Computed properties of K2NaLaF6 (I4/m)

This crystal was derived from Rb2NaLaF6 (I4/m; itself a constructed crystal) by replacing Rb by K.

The geometry is from PBEsol (VASP, 520 eV cutoff) under symmetry constraints. Single-point runs followed with the hybrid HSE06 (VASP). Values from the machine-learned potential PET-MAD-S 1.6 and r2SCAN (GPAW) follow a separate relaxation.

Computing times, on virtual CPUs of a shared Intel Xeon server
Method | k-points | One run
PBEsol (VASP) | 6×6×6 | not given
r2SCAN (GPAW) | 6×6×6 | 26 min on 8 CPUs
DD-PBE0 (VASP) | 3×3×3 | not given
HSE06 (VASP) | 3×3×3 | not given
HSE06+BSE (VASP) | 4×4×4 | not given
PET-MAD-S 1.6 | n/a | under 1 s on 1 CPU
One run is the wall time to compute the 10-atom cell from scratch, at fixed geometry with those k-points, plus any analysis of its bands, orbitals and charges, which differs between methods. One run of DD-PBE0 (VASP) leaves out the run for its permittivity. Semilocal runs correct the energies, forces and stresses of HSE06 (VASP) for a coarse k-mesh, and a single run's time leaves them out. The time of a method with +BSE in its name includes its semilocal bands and screening, but not the run whose gap it borrows.

A machine-learned potential finds that this structure, once disturbed, distorts and gains at least 15 meV per atom. The HSE06 k-mesh is coarse, which can put its gap about 0.05 eV off.

Tetragonal, I4/m (No. 87), with a = 6.232 Å, c = 9.093 Å
F 4e (0, 0, 0.248), 8h (0.174, 0.328, 0)
Na 2a (0, 0, 0)
K 4d (0, 1/2, 1/4)
La 2b (0, 0, 1/2)

K has 8 F at 2.74 to 3.12 Å; Na has 6 F at 2.26 to 2.31 Å; La has 6 F at 2.29 to 2.30 Å.

At 0 K, PBEsol finds a vibration that is very soft or unstable.

Method | Band gap (eV) | Formation energy (eV/atom) | Volume per atom (Å³) | Harmonic-mean electron mass (m_e)
PBEsol | 6.17 | −3.268 | 17.66 | 0.565
HSE06 | 8.27 | n/a | n/a | 0.565
PET-MAD-S 1.6 | n/a | −3.524 | 17.60 | n/a
r2SCAN | 6.98 | −3.491 | 17.77 | 0.569

In PBEsol the gap is indirect; the valence edge is mainly F p; the conduction edge is mainly K s and F s. The hybrid DD-PBE0 in the program VASP disagrees on the band gap, giving 11.58 eV. TASK in the program VASP has no result, as it failed a test of convergence.